Relaxed surfaces of Y4Pt9Al24 (C2/m)

Miller indices refer to the conventional cell with roughly a = 7.5 Å, b = 12.9 Å, c = 13.8 Å, beta = 111.1°. A slab's termination, or an adsorbate's site, needn't be the most stable one. Unless it was free, the lattice is the bulk crystal's, which may come from another functional.

A (001) slab (24 Al, 9 Pt and 4 Y atoms), relaxed in RPBE:
37
Lattice="7.5807 0 0 -3.7805 6.5708 0 0 0 26.8071" pbc="T T F"
Al 6.318 2.192 7.808
Al -1.251 6.569 7.808
Al 2.531 4.377 8.011
Pt 5.029 0.039 8.676
Pt 1.241 2.146 8.675
Pt -2.474 4.379 8.676
Al 3.789 2.199 8.973
Al 0.016 4.381 8.973
Al 3.792 6.557 8.972
Y 2.501 0.006 10.974
Y -1.242 2.171 10.974
Al 1.762 3.047 10.969
Al 4.094 4.394 10.986
Al 1.767 5.74 10.986
Al 3.783 2.2 12.673
Al 0.021 4.376 12.673
Al 3.789 6.551 12.782
Pt 4.988 0.029 13.404
Pt 1.263 2.183 13.404
Pt -2.462 4.338 13.404
Al 2.537 4.386 14.025
Al 6.323 2.166 14.134
Al -1.276 6.561 14.134
Al 0.763 1.32 15.838
Y 3.768 2.196 15.833
Y 0.024 4.36 15.833
Al 4.559 5.198 15.821
Al 2.232 6.543 15.821
Al 6.317 2.167 17.834
Al 2.533 4.38 17.835
Al -1.272 6.556 17.834
Pt 1.284 2.22 18.132
Pt 5.077 4.327 18.131
Pt 1.219 6.558 18.131
Al 3.794 6.561 18.797
Al 3.788 2.175 18.999
Al -0.004 4.368 18.999

A (001) slab with CO added as an adsorbate (24 Al, 1 C, 1 O, 9 Pt and 4 Y atoms), relaxed in RPBE with the first 23 atoms held:
39
Lattice="7.5807 0 0 -3.7805 6.5708 0 0 0 26.8071" pbc="T T F"
Al 6.318 2.192 6.558
Al -1.251 6.569 6.558
Al 2.531 4.377 6.761
Pt 5.029 0.039 7.426
Pt 1.241 2.146 7.425
Pt -2.474 4.379 7.426
Al 3.789 2.199 7.723
Al 0.016 4.381 7.723
Al 3.792 6.557 7.722
Y 2.501 0.006 9.724
Y -1.242 2.171 9.724
Al 1.762 3.047 9.719
Al 4.094 4.394 9.736
Al 1.767 5.74 9.736
Al 3.783 2.2 11.423
Al 0.021 4.376 11.423
Al 3.789 6.551 11.532
Pt 4.988 0.029 12.154
Pt 1.263 2.183 12.154
Pt -2.462 4.338 12.154
Al 2.537 4.386 12.775
Al 6.323 2.166 12.884
Al -1.276 6.561 12.884
Al 0.763 1.329 14.583
Y 3.769 2.198 14.574
Y 0.02 4.365 14.624
Al 4.561 5.202 14.563
Al 2.229 6.547 14.564
Al 6.315 2.175 16.575
Al 2.533 4.384 16.587
Al -1.269 6.564 16.569
Pt 1.285 2.224 16.873
Pt 5.076 4.334 16.868
Pt 1.22 6.568 16.869
Al 3.796 6.567 17.509
Al 3.788 2.183 17.728
Al -0.003 4.375 17.79
C 0.006 4.37 19.803
O 0.01 4.367 20.955

A (001) slab with CO added as an adsorbate (24 Al, 1 C, 1 O, 9 Pt and 4 Y atoms), relaxed in RPBE with the first 23 atoms held:
39
Lattice="7.5807 0 0 -3.7805 6.5708 0 0 0 26.8071" pbc="T T F"
Al 6.318 2.192 6.558
Al -1.251 6.569 6.558
Al 2.531 4.377 6.761
Pt 5.029 0.039 7.426
Pt 1.241 2.146 7.425
Pt -2.474 4.379 7.426
Al 3.789 2.199 7.723
Al 0.016 4.381 7.723
Al 3.792 6.557 7.722
Y 2.501 0.006 9.724
Y -1.242 2.171 9.724
Al 1.762 3.047 9.719
Al 4.094 4.394 9.736
Al 1.767 5.74 9.736
Al 3.783 2.2 11.423
Al 0.021 4.376 11.423
Al 3.789 6.551 11.532
Pt 4.988 0.029 12.154
Pt 1.263 2.183 12.154
Pt -2.462 4.338 12.154
Al 2.537 4.386 12.775
Al 6.323 2.166 12.884
Al -1.276 6.561 12.884
Al 4.553 5.208 14.513
Al 0.799 1.318 14.579
Y 3.776 2.2 14.636
Y 0.007 4.359 14.627
Al 2.218 6.524 14.562
Al 6.337 2.117 16.378
Al -1.248 6.538 16.543
Al 2.533 4.355 16.555
Pt -2.479 4.322 16.822
Pt 1.307 2.203 16.897
Pt 1.229 6.53 16.892
Al 7.575 0.007 17.466
Al 0.022 4.276 17.88
Al 3.8 2.069 17.962
C 5.267 3.347 18.668
O -1.279 3.543 19.364
